Relaxed crystal structures

TiNi2B4 (Immm), relaxed in r2SCAN:
{"group": "Immm", "cell": {"a": 2.985, "b": 3.099, "c": 12.389}, "sites": [["Ti", "2a", 0, 0, 0], ["Ni", "4j", 0.5, 0, 0.1889], ["B", "4i", 0, 0, 0.4295], ["B", "4j", 0.5, 0, 0.3549]]}

TiCo4Ga3 (I4/mmm), relaxed in r2SCAN:
{"group": "I4/mmm", "cell": {"a": 4.118, "c": 11.312}, "sites": [["Ti", "2a", 0, 0, 0], ["Co", "8g", 0, 0.5, 0.1271], ["Ga", "2b", 0, 0, 0.5], ["Ga", "4e", 0, 0, 0.2494]]}

TiCo4Ga3 (Im-3m), relaxed in r2SCAN:
{"group": "Im-3m", "cell": {"a": 5.767}, "sites": [["Ti", "2a", 0, 0, 0], ["Ga", "6b", 0, 0.5, 0.5], ["Co", "8c", 0.25, 0.25, 0.25]]}

TiPd3In (C2/c), relaxed in r2SCAN:
{"group": "C2/c", "cell": {"a": 4.753, "b": 14.484, "c": 4.758, "beta": 103.5}, "sites": [["Ti", "4e", 0, 0.1397, 0.25], ["Pd", "4e", 0, 0.5548, 0.25], ["Pd", "4e", 0, 0.7503, 0.25], ["Pd", "4e", 0, 0.9488, 0.25], ["In", "4e", 0, 0.3532, 0.25]]}

TiPd3In (P4/mmm), relaxed in r2SCAN:
{"group": "P4/mmm", "cell": {"a": 3.318, "c": 14.695}, "sites": [["Pd", "1a", 0, 0, 0], ["Ti", "2h", 0.5, 0.5, 0.1061], ["Pd", "2g", 0, 0, 0.1846], ["Pd", "2h", 0.5, 0.5, 0.2907], ["In", "2g", 0, 0, 0.3885], ["Pd", "1d", 0.5, 0.5, 0.5]]}

Ti2BeSi2 (C2/m), relaxed in r2SCAN:
{"group": "C2/m", "cell": {"a": 9.187, "b": 3.59, "c": 8.952, "beta": 115.73}, "sites": [["Ti", "4i", 0.0077, 0, 0.1728], ["Ti", "4i", 0.1896, 0, 0.6128], ["Be", "4i", 0.2948, 0, 0.1735], ["Si", "4i", 0.349, 0, 0.9371], ["Si", "4i", 0.4657, 0, 0.6102]]}

Ti2BeSi2 (P4/mbm), relaxed in r2SCAN:
{"group": "P4/mbm", "cell": {"a": 6.114, "c": 3.693}, "sites": [["Ti", "4h", 0.1718, 0.6718, 0.5], ["Be", "2a", 0, 0, 0], ["Si", "4g", 0.3655, 0.8655, 0]]}

MgTi2Si2 (P4/mbm), relaxed in r2SCAN:
{"group": "P4/mbm", "cell": {"a": 6.741, "c": 3.474}, "sites": [["Ti", "4h", 0.1664, 0.6664, 0.5], ["Mg", "2a", 0, 0, 0], ["Si", "4g", 0.3733, 0.8733, 0]]}

TiNi4Ga3 (Im-3m), relaxed in r2SCAN:
{"group": "Im-3m", "cell": {"a": 5.809}, "sites": [["Ti", "2a", 0, 0, 0], ["Ga", "6b", 0, 0.5, 0.5], ["Ni", "8c", 0.25, 0.25, 0.25]]}
